Relaxed point defects in Ga2Ge2O7 (P21/c)

Each is one defect in a periodic cell, named by the atoms that it adds and removes. Nearby atoms may have rearranged, and its site needn't be the most stable one. Unless it was free, the lattice is the bulk crystal's, which may come from another functional.

One interstitial H atom (Ga16Ge16HO56, charge +1), loosely relaxed in r2SCAN:
89
Lattice="-4.77 0 -9.0066 6.4211 -8.2114 -0.0278 -6.4211 -8.2114 0.0278" pbc="T T T"
O -5.667 -13.248 -8.881
O -5.7 -5.041 -8.897
Ga -5.792 -11.308 -8.682
Ge -8.98 -10.312 -8.678
Ge -2.563 -10.285 -8.692
O -5.892 -9.356 -8.728
O 0.517 -9.364 -8.749
Ga -5.801 -3.104 -8.688
O -7.649 -11.298 -8.036
O -1.246 -11.305 -8.039
O -7.544 -7.167 -7.905
O -1.119 -7.167 -7.942
O -9.555 -9.223 -7.47
O -3.106 -9.18 -7.489
O -3.245 -13.515 -7.396
Ga -9.576 -7.398 -7.389
Ga -3.131 -7.334 -7.399
O -3.332 -5.324 -7.434
Ge -6.303 -8.404 -7.299
Ge 0.114 -8.379 -7.34
H -1.746 -13.449 -6.768
O -5.379 -11.463 -6.772
O 1.424 -7.351 -6.764
O -5.416 -3.316 -6.766
O -5.007 -7.364 -6.72
Ge -4.091 -12.487 -6.186
Ge -4.068 -4.301 -6.197
O -1.037 -13.299 -6.057
Ga -0.827 -11.337 -6.129
O -7.047 -9.423 -6.058
O -0.616 -9.39 -6.082
Ga -0.841 -3.23 -6.134
O -0.815 -5.074 -6.026
O -2.834 -11.276 -5.59
O -2.843 -3.077 -5.593
O -2.738 -15.424 -5.471
O -2.719 -7.174 -5.47
O -4.468 -13.465 -4.77
Ga -4.558 -7.206 -4.816
Ga 1.816 -7.197 -4.842
Ge -1.392 -6.176 -4.836
O -4.535 -5.252 -4.779
Ge -1.454 -14.482 -4.728
O -4.686 -9.131 -4.595
O 1.729 -9.133 -4.635
O -6.505 -7.284 -4.378
O -0.092 -7.286 -4.398
O -0.299 -11.196 -4.259
Ge -3.385 -10.242 -4.163
Ga -6.605 -9.247 -4.163
Ga -0.19 -9.217 -4.179
O -0.3 -2.971 -4.239
Ge -3.386 -2.027 -4.171
O -2.048 -9.253 -3.543
O -2.054 -1.022 -3.548
O -1.941 -13.343 -3.416
O -1.96 -5.137 -3.422
O -3.952 -11.351 -2.976
O -3.961 -3.138 -2.987
Ga -3.989 -13.19 -2.864
O -4.161 -6.996 -2.918
O 2.266 -6.996 -2.95
Ga -3.958 -4.982 -2.889
Ge -0.693 -12.12 -2.802
Ge -0.723 -3.918 -2.808
O -6.202 -9.058 -2.254
O 0.229 -9.073 -2.28
O 0.592 -13.17 -2.237
O 0.575 -4.958 -2.232
Ge -4.897 -8.026 -1.684
Ge 1.527 -8.025 -1.71
O -1.447 -11.109 -1.572
Ga -1.649 -9.099 -1.615
Ga 4.767 -9.088 -1.643
O 4.764 -7.238 -1.551
O -1.46 -2.891 -1.571
O -1.654 -7.257 -1.544
O -3.662 -9.246 -1.072
O 2.762 -9.249 -1.104
O -3.549 -5.14 -0.955
O 2.871 -5.133 -0.979
Ge -2.216 -6.154 -0.357
Ge 4.206 -6.128 -0.354
Ga 1.021 -13.334 -0.33
O 1.104 -7.074 -0.283
Ga 1.004 -5.129 -0.322
O -5.311 -7.068 -0.249
O 0.91 -11.409 -0.094
O 0.894 -3.201 -0.104

One interstitial H atom (Ga16Ge16HO56, charge -1), loosely relaxed in r2SCAN:
89
Lattice="-4.77 0 -9.0066 6.4211 -8.2114 -0.0278 -6.4211 -8.2114 0.0278" pbc="T T T"
O -5.678 -13.245 -8.892
O 0.488 -9.312 -8.772
Ga -5.773 -3.038 -8.764
Ga -5.796 -11.321 -8.683
Ge -2.562 -10.284 -8.714
O -5.792 -9.404 -8.704
Ge -8.994 -10.259 -8.62
O -1.223 -11.27 -8.083
O -7.651 -11.246 -7.994
O -7.746 -7.632 -7.917
O -1.142 -7.165 -7.944
H -7.04 -5.499 -7.726
O -3.09 -9.168 -7.51
O -3.434 -5.331 -7.494
O -3.38 -1.069 -7.475
O -3.302 -13.569 -7.449
Ga -9.579 -7.429 -7.356
Ga -3.186 -7.327 -7.424
Ge -6.355 -8.506 -7.276
Ge 0.095 -8.384 -7.33
O -5.42 -3.351 -6.855
O -5.373 -11.526 -6.765
O -5.069 -7.399 -6.745
O 1.385 -7.335 -6.75
Ge -4.03 -12.522 -6.23
Ga -0.832 -11.44 -6.154
Ge -4.082 -4.299 -6.213
O -0.613 -9.43 -6.092
O -0.925 -5.1 -6.056
Ga -0.802 -3.268 -6.065
O -0.853 -13.294 -5.965
O -7.026 -9.533 -5.991
O -2.816 -11.267 -5.627
O -2.863 -3.082 -5.599
O -2.75 -15.422 -5.454
O -2.758 -7.187 -5.494
Ge -1.416 -14.447 -4.811
O -4.455 -13.462 -4.803
Ga -4.622 -7.219 -4.836
Ga 1.817 -7.191 -4.843
Ge -1.438 -6.189 -4.823
O -4.497 -5.264 -4.791
O -4.687 -9.158 -4.62
O 1.711 -9.131 -4.624
O -6.532 -7.345 -4.389
O -0.113 -7.282 -4.414
O -0.331 -11.161 -4.248
Ge -3.348 -10.22 -4.191
Ga -0.213 -9.218 -4.183
Ge -3.391 -2.026 -4.175
Ga -6.603 -9.314 -4.12
O -0.359 -3.043 -4.141
O -2.079 -0.988 -3.58
O -2.059 -9.188 -3.524
O -1.951 -13.368 -3.415
O -1.969 -5.18 -3.386
O -3.873 -11.338 -3.006
O 2.287 -7.01 -2.965
O -4.003 -3.147 -3.022
Ga -3.905 -13.178 -2.927
O -4.169 -7.019 -2.948
Ga -3.966 -5 -2.881
Ge -0.725 -12.124 -2.816
Ge -0.746 -4.002 -2.648
O 0.703 -4.976 -2.369
O 0.561 -13.177 -2.259
O 0.186 -9.011 -2.278
O -6.194 -9.035 -2.248
Ga 4.756 -9.036 -1.679
Ge -4.871 -8.022 -1.673
Ge 1.515 -8.004 -1.727
O -1.437 -11.09 -1.576
O 4.743 -7.208 -1.566
O -1.51 -2.751 -1.632
Ga -1.663 -9.024 -1.544
O -1.725 -7.207 -1.311
O -3.67 -9.275 -1.073
O 2.735 -9.236 -1.131
O -3.604 -5.145 -1.005
O 2.904 -5.102 -0.996
O -0.874 -4.815 -0.514
Ga 1.038 -5.083 -0.423
Ga 1.028 -13.352 -0.342
O -5.354 -7.095 -0.252
O 1.124 -7.036 -0.309
Ge 4.197 -6.125 -0.344
O 0.936 -3.158 -0.172
O 0.913 -11.415 -0.094
Ge -2.248 -6.005 -0.135
